Relaxed surfaces of TaSe2K2 (P63/mmc)

Miller indices refer to the conventional cell with roughly a = 3.6 Å, c = 25.9 Å. A slab's termination, or an adsorbate's site, needn't be the most stable one. Unless it was free, the lattice is the bulk crystal's, which may come from another functional.

A (0001) slab (4 K, 4 Se and 2 Ta atoms), relaxed in r2SCAN+rVV10:
10
Lattice="3.6419 0 0 -1.821 3.154 0 0 0 35.5287" pbc="T T F"
K 0 2.103 7.774
Se 1.821 1.051 10.157
Ta 0 0 11.76
Se 1.821 1.051 13.358
K 0 2.103 15.735
K 1.821 1.051 19.794
Se 0 2.103 22.171
Ta 0 0 23.769
Se 0 2.103 25.372
K 1.821 1.051 27.755
